Relaxed crystal structures

Lu5Pd2Sb (I4/mcm), relaxed in r2SCAN:
{"group": "I4/mcm", "cell": {"a": 7.533, "c": 13.369}, "sites": [["Lu", "4c", 0, 0, 0], ["Lu", "16l", 0.155, 0.655, 0.1436], ["Pd", "8h", 0.3622, 0.8622, 0], ["Sb", "4a", 0, 0, 0.25]]}

SrPdSb (Pnma), relaxed in r2SCAN:
{"group": "Pnma", "cell": {"a": 7.813, "b": 4.755, "c": 8.044}, "sites": [["Sr", "4c", -0.0084, 0.25, 0.6987], ["Pd", "4c", 0.1814, 0.25, 0.0812], ["Sb", "4c", 0.3085, 0.25, 0.4083]]}

Sr2PdSb (Fm-3m), relaxed in r2SCAN:
{"group": "Fm-3m", "cell": {"a": 7.749}, "sites": [["Sr", "8c", 0.25, 0.25, 0.25], ["Pd", "4a", 0, 0, 0], ["Sb", "4b", 0.5, 0.5, 0.5]]}

Li5PdSb2 (Pn-3m), relaxed in r2SCAN:
{"group": "Pn-3m", "origin": 2, "cell": {"a": 6.437}, "sites": [["Pd", "2a", 0.25, 0.25, 0.25], ["Sb", "4b", 0, 0, 0], ["Li", "4c", 0.5, 0.5, 0.5], ["Li", "6d", 0.25, 0.75, 0.75]]}

TiPdSb4 (I422), relaxed in r2SCAN:
{"group": "I422", "cell": {"a": 6.572, "c": 6.106}, "sites": [["Pd", "2a", 0, 0, 0], ["Ti", "2b", 0, 0, 0.5], ["Sb", "8j", 0.159, 0.659, 0.25]]}

Nb6PdSb (Pm-3), relaxed in r2SCAN:
{"group": "Pm-3", "cell": {"a": 5.231}, "sites": [["Pd", "1a", 0, 0, 0], ["Sb", "1b", 0.5, 0.5, 0.5], ["Nb", "6f", 0.2459, 0, 0.5]]}

Ti6PdSb (Pm-3), relaxed in r2SCAN:
{"group": "Pm-3", "cell": {"a": 5.12}, "sites": [["Pd", "1a", 0, 0, 0], ["Sb", "1b", 0.5, 0.5, 0.5], ["Ti", "6f", 0.2413, 0, 0.5]]}

Hf6PdSb (Pm-3), relaxed in r2SCAN:
{"group": "Pm-3", "cell": {"a": 5.482}, "sites": [["Pd", "1a", 0, 0, 0], ["Sb", "1b", 0.5, 0.5, 0.5], ["Hf", "6f", 0.2446, 0, 0.5]]}

Ti6PdSb (Fm-3m), relaxed in r2SCAN:
{"group": "Fm-3m", "cell": {"a": 8.15}, "sites": [["Pd", "4a", 0, 0, 0], ["Sb", "4b", 0.5, 0.5, 0.5], ["Ti", "24d", 0, 0.25, 0.25]]}

Ti6PdSb (P63/mmc), relaxed in r2SCAN:
{"group": "P6_3/mmc", "cell": {"a": 5.77, "c": 9.483}, "sites": [["Sb", "2a", 0, 0, 0], ["Pd", "2c", "1/3", "2/3", 0.25], ["Ti", "6g", 0.5, 0, 0], ["Ti", "6h", 0.8332, 0.6664, 0.25]]}

Hf6PdSb (Fm-3m), relaxed in r2SCAN:
{"group": "Fm-3m", "cell": {"a": 8.692}, "sites": [["Pd", "4a", 0, 0, 0], ["Sb", "4b", 0.5, 0.5, 0.5], ["Hf", "24d", 0, 0.25, 0.25]]}
